Relaxed surfaces of TaS2 (R3m)

Miller indices refer to the conventional cell with roughly a = 3.3 Å, c = 19.0 Å. A slab's termination, or an adsorbate's site, needn't be the most stable one. Unless it was free, the lattice is the bulk crystal's, which may come from another functional.

A (0001) slab with H added as an adsorbate (1 H, 16 S and 8 Ta atoms), relaxed in RPBE with the first 12 atoms held:
25
Lattice="6.6267 0 0 -3.3133 5.7389 0 0 0 24.0885" pbc="T T F"
S 0 1.913 6.168
S 3.313 1.913 6.168
S -1.657 4.782 6.168
S 1.657 4.782 6.168
Ta 1.657 0.956 7.753
Ta 4.97 0.956 7.753
Ta 0 3.826 7.753
Ta 3.313 3.826 7.753
S 0 1.913 9.337
S 3.313 1.913 9.337
S -1.657 4.782 9.337
S 1.657 4.782 9.337
S 3.362 0.046 14.287
S -1.624 2.888 14.287
S 1.72 2.888 14.287
S 0.048 0.028 14.463
Ta 3.361 1.941 15.885
Ta 0.048 2.067 15.893
Ta -1.499 4.747 15.893
Ta 1.596 4.747 15.893
S 0.048 0.028 17.346
S 3.361 0.046 17.509
S -1.624 2.888 17.509
S 1.721 2.888 17.509
H 0.048 0.028 18.707

A (0001) slab (16 S and 8 Ta atoms), relaxed in RPBE with the first 12 atoms held:
24
Lattice="6.6267 0 0 -3.3133 5.7389 0 0 0 24.0885" pbc="T T F"
S 0 0 6.169
S 3.313 0 6.169
S -1.657 2.869 6.169
S 1.657 2.869 6.169
Ta 0 1.913 7.752
Ta 3.313 1.913 7.752
Ta -1.657 4.782 7.752
Ta 1.657 4.782 7.752
S 0 0 9.337
S 3.313 0 9.337
S -1.657 2.869 9.337
S 1.657 2.869 9.337
S 0 1.913 14.081
S 3.317 1.913 14.081
S -1.655 4.783 14.094
S 1.658 4.786 14.081
Ta 1.658 0.969 15.667
Ta 4.972 0.957 15.665
Ta 0.012 3.821 15.667
Ta 3.305 3.821 15.667
S -1.655 4.783 17.24
S -0.001 1.912 17.252
S 3.318 1.912 17.252
S 1.658 4.786 17.252

A (0001) slab with N added as an adsorbate (1 N, 16 S and 8 Ta atoms), relaxed in RPBE with the first 12 atoms held:
25
Lattice="6.6267 0 0 -3.3133 5.7389 0 0 0 24.0885" pbc="T T F"
S 0 1.913 6.168
S 3.313 1.913 6.168
S -1.657 4.782 6.168
S 1.657 4.782 6.168
Ta 1.657 0.956 7.753
Ta 4.97 0.956 7.753
Ta 0 3.826 7.753
Ta 3.313 3.826 7.753
S 0 1.913 9.337
S 3.313 1.913 9.337
S -1.657 4.782 9.337
S 1.657 4.782 9.337
S 3.313 0 14.216
S 1.68 2.883 14.237
S 4.947 2.883 14.237
S 3.313 5.712 14.237
Ta 0 1.913 15.746
Ta 3.313 1.862 15.831
Ta -1.612 4.808 15.831
Ta 1.612 4.808 15.831
S 3.313 0 17.449
S 1.696 2.892 17.465
S 4.931 2.892 17.465
S 3.313 5.694 17.465
N 0 1.913 17.864

A (0001) slab with N added as an adsorbate (1 N, 16 S and 8 Ta atoms), relaxed in RPBE with the first 12 atoms held:
25
Lattice="6.6267 0 0 -3.3133 5.7389 0 0 0 24.0885" pbc="T T F"
S 0 1.913 6.168
S 3.313 1.913 6.168
S -1.657 4.782 6.168
S 1.657 4.782 6.168
Ta 1.657 0.956 7.753
Ta 4.97 0.956 7.753
Ta 0 3.826 7.753
Ta 3.313 3.826 7.753
S 0 1.913 9.337
S 3.313 1.913 9.337
S -1.657 4.782 9.337
S 1.657 4.782 9.337
S -1.429 2.847 14.158
S 1.906 2.847 14.158
S 0.238 5.735 14.158
S -3.075 5.722 14.342
Ta 3.552 1.897 15.768
Ta 0.239 2.005 15.775
Ta -1.324 4.712 15.775
Ta 1.802 4.712 15.775
S -3.075 5.722 17.295
S 3.552 0.001 17.378
S -1.433 2.844 17.378
S 1.911 2.844 17.378
N -3.075 5.723 18.83

A (0001) slab with N added as an adsorbate (1 N, 16 S and 8 Ta atoms), relaxed in RPBE with the first 12 atoms held:
25
Lattice="6.6267 0 0 -3.3133 5.7389 0 0 0 24.0885" pbc="T T F"
S 0 0 6.169
S 3.313 0 6.169
S -1.657 2.869 6.169
S 1.657 2.869 6.169
Ta 0 1.913 7.752
Ta 3.313 1.913 7.752
Ta -1.657 4.782 7.752
Ta 1.657 4.782 7.752
S 0 0 9.337
S 3.313 0 9.337
S -1.657 2.869 9.337
S 1.657 2.869 9.337
S 3.313 1.913 14.156
S 0 1.983 14.193
S -1.596 4.748 14.193
S 1.596 4.748 14.193
N 0 0 15.818
Ta 1.729 0.998 15.816
Ta 4.898 0.998 15.816
Ta 3.313 3.742 15.816
Ta 0 3.826 15.814
S 0 1.984 17.437
S -1.595 4.747 17.437
S 1.595 4.747 17.437
S 3.313 1.913 17.476

A (0001) slab with H added as an adsorbate (1 H, 12 S and 6 Ta atoms), relaxed in RPBE with the first 9 atoms held:
19
Lattice="0 5.7389 0 -4.97 2.8694 0 0 0 24.0885" pbc="T T F"
S -3.313 1.913 6.168
S 0 1.913 6.168
S -1.657 4.782 6.168
Ta -1.657 0.956 7.753
Ta -3.313 3.826 7.753
Ta 0 3.826 7.753
S -3.313 1.913 9.337
S 0 1.913 9.337
S -1.657 4.782 9.337
S -1.766 2.933 14.134
S -3.423 5.802 14.134
S -0.109 0.063 14.256
Ta -3.36 1.94 15.729
Ta -0.11 2.048 15.729
Ta -1.829 4.81 15.729
S -0.109 0.063 17.228
S -1.766 2.933 17.343
S -3.423 5.802 17.343
H -0.109 0.063 18.587

A (0001) slab with OH added as an adsorbate (1 H, 1 O, 12 S and 6 Ta atoms), relaxed in RPBE with the first 9 atoms held:
20
Lattice="0 5.7389 0 -4.97 2.8694 0 0 0 24.0885" pbc="T T F"
S -3.313 1.913 6.168
S 0 1.913 6.168
S -1.657 4.782 6.168
Ta -1.657 0.956 7.753
Ta -3.313 3.826 7.753
Ta 0 3.826 7.753
S -3.313 1.913 9.337
S 0 1.913 9.337
S -1.657 4.782 9.337
S -1.687 2.746 14.089
S -3.334 5.611 14.091
S -0.029 5.612 14.228
Ta -0.028 1.874 15.685
Ta -1.754 4.612 15.699
Ta -3.271 7.484 15.69
S -0.029 5.626 17.134
S -1.686 2.74 17.31
S -3.344 5.61 17.314
O -0.059 5.643 18.804
H -4.501 3.557 19.066

A (0001) slab with C added as an adsorbate (1 C, 12 S and 6 Ta atoms), relaxed in RPBE with the first 9 atoms held:
19
Lattice="0 5.7389 0 -4.97 2.8694 0 0 0 24.0885" pbc="T T F"
S -3.313 1.913 6.168
S 0 1.913 6.168
S -1.657 4.782 6.168
Ta -1.657 0.956 7.753
Ta -3.313 3.826 7.753
Ta 0 3.826 7.753
S -3.313 1.913 9.337
S 0 1.913 9.337
S -1.657 4.782 9.337
S -1.705 2.897 14.168
S 0 5.683 14.168
S -3.265 5.767 14.168
Ta 0 1.913 15.611
Ta -3.313 1.913 15.811
Ta -1.657 4.782 15.811
S 0 0.078 17.473
S -1.589 2.83 17.473
S -3.381 5.7 17.473
C 0 1.913 17.768

A (0001) slab with S added as an adsorbate (17 S and 8 Ta atoms), relaxed in RPBE with the first 12 atoms held:
25
Lattice="6.6267 0 0 -3.3133 5.7389 0 0 0 24.0885" pbc="T T F"
S 0 1.913 6.168
S 3.313 1.913 6.168
S -1.657 4.782 6.168
S 1.657 4.782 6.168
Ta 1.657 0.956 7.753
Ta 4.97 0.956 7.753
Ta 0 3.826 7.753
Ta 3.313 3.826 7.753
S 0 1.913 9.337
S 3.313 1.913 9.337
S -1.657 4.782 9.337
S 1.657 4.782 9.337
S 1.657 2.889 14.185
S 0.017 5.729 14.185
S 3.297 5.729 14.185
S -1.657 2.869 14.366
Ta 0.1 1.855 15.793
Ta 3.213 1.855 15.793
Ta 1.657 4.782 15.794
Ta -1.657 4.898 15.793
S -1.657 2.869 17.293
S 1.657 2.885 17.402
S 0.014 5.731 17.402
S 3.3 5.731 17.402
S -1.657 2.869 19.266

A (0001) slab with Cl added as an adsorbate (1 Cl, 16 S and 8 Ta atoms), relaxed in RPBE with the first 12 atoms held:
25
Lattice="6.6267 0 0 -3.3133 5.7389 0 0 0 24.0885" pbc="T T F"
S 0 0 6.169
S 3.313 0 6.169
S -1.657 2.869 6.169
S 1.657 2.869 6.169
Ta 0 1.913 7.752
Ta 3.313 1.913 7.752
Ta -1.657 4.782 7.752
Ta 1.657 4.782 7.752
S 0 0 9.337
S 3.313 0 9.337
S -1.657 2.869 9.337
S 1.657 2.869 9.337
S -0.016 2.036 14.214
S 3.329 2.036 14.214
S 1.657 4.934 14.214
S -1.657 4.915 14.425
Ta 4.97 1.089 15.819
Ta 1.657 1.23 15.831
Ta 0.122 3.888 15.831
Ta 3.191 3.888 15.831
S -1.657 4.915 17.239
S -0.017 2.036 17.443
S 3.33 2.036 17.443
S 1.657 4.935 17.443
Cl -1.657 4.916 19.306
